Relaxed surfaces of MgSnO3 (R-3)

Miller indices refer to the conventional cell with roughly a = 5.3 Å, c = 14.1 Å. A slab's termination, or an adsorbate's site, needn't be the most stable one. Unless it was free, the lattice is the bulk crystal's, which may come from another functional.

A (01-12) slab with H added as an adsorbate (1 H, 4 Mg, 12 O and 4 Sn atoms), relaxed in r2SCAN with the first 6 atoms held:
21
Lattice="5.2654 0 0 0 5.598 0 0 0 20.4891" pbc="T T F"
O 4.52 3.929 5.949
O 3.537 1.106 6.013
Mg 2.811 4.796 6.349
Sn 5.2 2.141 6.381
O 1.086 0.539 6.927
O 1.633 3.246 6.99
Sn 2.642 1.67 7.82
Mg 0.036 4.585 7.858
O 4.46 2.483 8.302
O 3.407 5.302 8.26
O 1.831 1.5 9.685
O 0.778 4.437 9.803
Sn 2.633 5.153 10.093
Mg 5.246 2.317 10.167
O 3.613 3.599 10.944
O 4.144 0.739 10.97
Mg 2.523 2.071 11.56
Sn 5.212 4.682 11.856
O 0.812 2.878 12.012
O 1.857 0.14 12.141
H 2.382 5.219 12.767

A (01-12) slab with H added as an adsorbate (1 H, 4 Mg, 12 O and 4 Sn atoms, net moment 1 μB), relaxed in r2SCAN with the first 6 atoms held:
21
Lattice="5.2654 0 0 0 5.598 0 0 0 20.4891" pbc="T T F"
O 4.52 3.929 5.949
O 3.537 1.106 6.013
Mg 2.811 4.796 6.349
Sn 5.2 2.141 6.381
O 1.086 0.539 6.927
O 1.633 3.246 6.99
Sn 2.644 1.669 7.828
Mg 0.003 4.611 7.827
O 4.461 2.474 8.284
O 3.386 5.323 8.343
O 1.905 1.577 9.696
O 0.706 4.419 9.693
Mg 0.052 2.539 10.075
Sn 2.481 5.131 10.15
O 3.656 3.728 11.001
O 4.358 1.074 11.388
Mg 2.518 2.072 11.629
H 4.988 1.671 11.926
O 1.806 0.144 11.957
O 0.791 2.874 12.02
Sn 0.007 4.733 12.09

A (01-12) slab with H added as an adsorbate (1 H, 4 Mg, 12 O and 4 Sn atoms), relaxed in r2SCAN with the first 6 atoms held:
21
Lattice="5.2654 0 0 0 5.598 0 0 0 20.4891" pbc="T T F"
O 4.52 3.929 5.949
O 3.537 1.106 6.013
Mg 2.811 4.796 6.349
Sn 5.2 2.141 6.381
O 1.086 0.539 6.927
O 1.633 3.246 6.99
Sn 2.644 1.67 7.82
Mg 0.03 4.584 7.861
O 4.456 2.505 8.283
O 3.397 5.305 8.301
O 1.841 1.561 9.665
O 0.799 4.369 9.838
Mg 0.011 2.404 10.097
Sn 2.641 5.176 10.169
O 4.214 0.845 10.921
O 3.707 3.639 11.01
Mg 2.622 2.029 11.516
Sn 0.023 4.9 11.835
O 1.868 0.159 12.011
O 0.896 2.865 12.097
H 0.478 2.37 12.808

A (01-12) slab (4 Mg, 12 O and 4 Sn atoms), relaxed in r2SCAN with the first 6 atoms held:
20
Lattice="5.2654 0 0 0 5.598 0 0 0 20.4891" pbc="T T F"
O 4.52 3.929 5.949
O 3.537 1.106 6.013
Mg 2.811 4.796 6.349
Sn 5.2 2.141 6.381
O 1.086 0.539 6.927
O 1.633 3.246 6.99
Sn 2.641 1.676 7.825
Mg 0.026 4.587 7.823
O 4.463 2.475 8.303
O 3.407 5.318 8.307
O 1.859 1.571 9.683
O 0.804 4.415 9.686
Mg 5.24 2.303 10.167
Sn 2.625 5.214 10.166
O 3.633 3.644 10.999
O 4.181 0.752 11.062
Mg 2.456 2.094 11.641
Sn 0.067 4.749 11.61
O 1.73 0.186 11.976
O 0.747 2.961 12.04
